Relaxed point defects in ScAlO3 (Pnma)

Each is one defect in a periodic cell, named by the atoms that it adds and removes. Nearby atoms may have rearranged, and its site needn't be the most stable one. Unless it was free, the lattice is the bulk crystal's, which may come from another functional.

One interstitial H atom (Al4HO12Sc4, net moment 1 μB), relaxed in r2SCAN with the lattice free:
21
Lattice="0.0082 0 4.9837 5.2065 0 0.0083 0.0001 7.3435 0" pbc="T T T"
Al 0.05 3.637 0.004
Al 0.05 7.306 0.004
Sc 2.999 1.8 0.133
O 0.277 5.472 0.526
O 1.608 0.457 1.013
O 1.608 3.143 1.013
O 4.213 0.422 1.533
O 4.213 3.178 1.533
O 2.713 5.472 1.854
H 1.671 5.472 2.026
Sc 0.387 1.8 2.381
Al 2.668 0.067 2.526
Al 2.668 3.533 2.526
Sc 4.898 5.472 2.638
O 2.428 1.8 3.125
O 1.114 4.047 3.487
O 1.114 6.897 3.487
O 3.672 4.059 4.018
O 3.672 6.884 4.018
O 5.022 1.8 4.395
Sc 2.285 5.472 4.723
